Relaxed structures: Al0.6875Ga0.3125P/Al0.375Ga0.625P on GaP(110)

Each layer is strained to the substrate's lattice, and an alloy is one quasirandom cell.

A superlattice of the two layers (Al34Ga30P64), relaxed in r2SCAN:
128
Lattice="7.6863 0 0 0 10.87 0 0 0 30.8978" pbc="T T T"
Al 3.844 -0.001 0.965
P 1.921 4.074 0.969
P 5.766 4.072 0.965
Al 3.845 5.435 0.969
Al 7.685 5.439 0.966
P 1.923 9.508 0.966
P 5.764 9.508 0.97
Al 7.685 10.868 0.968
P 0 1.354 2.902
P 3.843 1.354 2.899
Al 1.922 2.719 2.903
Al 5.764 2.719 2.9
P 0 6.79 2.9
P 3.843 6.792 2.901
Al 1.919 8.154 2.9
Ga 5.765 8.154 2.904
Al 3.842 0.003 4.835
P 1.921 4.076 4.834
P 5.766 4.075 4.833
Ga 3.845 5.442 4.835
Al 7.685 5.441 4.833
P 1.923 9.508 4.832
P 5.762 9.509 4.835
Ga 7.685 10.866 4.835
P -0.001 1.356 6.766
P 3.844 1.355 6.767
Al 1.922 2.72 6.765
Al 5.764 2.719 6.764
P 0 6.791 6.767
P 3.844 6.792 6.768
Ga 1.921 8.154 6.764
Ga 5.766 8.155 6.765
P 1.92 4.075 8.7
P 5.766 4.073 8.699
Al 3.845 5.437 8.701
Al 7.685 5.44 8.7
P 1.923 9.506 8.7
P 5.764 9.508 8.699
Al 0.001 10.868 8.698
Al 3.843 10.869 8.699
P 0 1.354 10.633
P 3.843 1.353 10.634
Al 1.922 2.719 10.635
Al 5.764 2.719 10.635
P 0 6.791 10.633
P 3.842 6.793 10.633
Al 1.92 8.155 10.635
Ga 5.765 8.155 10.635
Al 3.842 0.002 12.57
P 1.921 4.076 12.566
P 5.765 4.074 12.569
Ga 3.845 5.442 12.567
Al 7.685 5.442 12.566
P 1.923 9.508 12.567
P 5.762 9.509 12.565
Ga 7.685 10.866 12.567
P 0 1.356 14.497
P 3.844 1.355 14.501
Al 1.923 2.719 14.497
Al 5.764 2.718 14.5
P 0 6.792 14.499
P 3.844 6.793 14.498
Ga 1.922 8.155 14.499
Ga 5.765 8.155 14.495
Al 7.685 0 16.428
P 1.92 4.075 16.428
P 5.766 4.075 16.432
Al -0.001 5.441 16.431
Al 3.844 5.437 16.43
P 1.922 9.509 16.431
P 5.765 9.508 16.427
Ga 3.845 10.866 16.432
P 0 1.355 18.36
P 3.841 1.354 18.361
Al 1.922 2.72 18.36
Ga 5.761 2.715 18.364
P -0.001 6.797 18.359
P 3.844 6.794 18.359
Ga 1.924 8.157 18.362
Ga 5.762 8.158 18.36
Ga 3.846 -0.001 20.289
Ga 7.684 -0.001 20.288
P 1.923 4.077 20.288
P 5.766 4.077 20.29
Al 0.001 5.442 20.288
Ga 3.846 5.44 20.288
P 1.922 9.513 20.289
P 5.764 9.511 20.288
P 0 1.356 22.217
P 3.842 1.355 22.218
Al 1.922 2.72 22.215
Ga 5.762 2.715 22.216
P 3.845 6.793 22.217
P 7.685 6.795 22.217
Ga 1.924 8.157 22.216
Ga 5.762 8.157 22.215
Al 7.684 0 24.147
P 1.921 4.075 24.147
P 5.765 4.074 24.147
Al 3.844 5.436 24.147
Al 7.685 5.44 24.146
P 1.923 9.511 24.146
P 5.765 9.508 24.147
Ga 3.847 10.868 24.146
P 0 1.356 26.077
P 3.841 1.354 26.074
Al 1.922 2.72 26.078
Ga 5.762 2.715 26.078
P 3.845 6.793 26.077
P 7.685 6.796 26.075
Ga 1.924 8.157 26.077
Ga 5.762 8.158 26.078
Ga 3.846 -0.001 28.002
Ga 7.684 -0.001 28.006
P 1.922 4.078 28.005
P 5.766 4.077 28.003
Al 0.001 5.442 28.004
Ga 3.846 5.44 28.006
P 1.922 9.512 28.003
P 5.764 9.51 28.006
P 0 1.356 29.935
P 3.842 1.354 29.932
Al 1.922 2.72 29.932
Ga 5.762 2.716 29.928
P 3.844 6.793 29.936
P 7.685 6.794 29.934
Ga 1.923 8.155 29.929
Ga 5.764 8.157 29.934
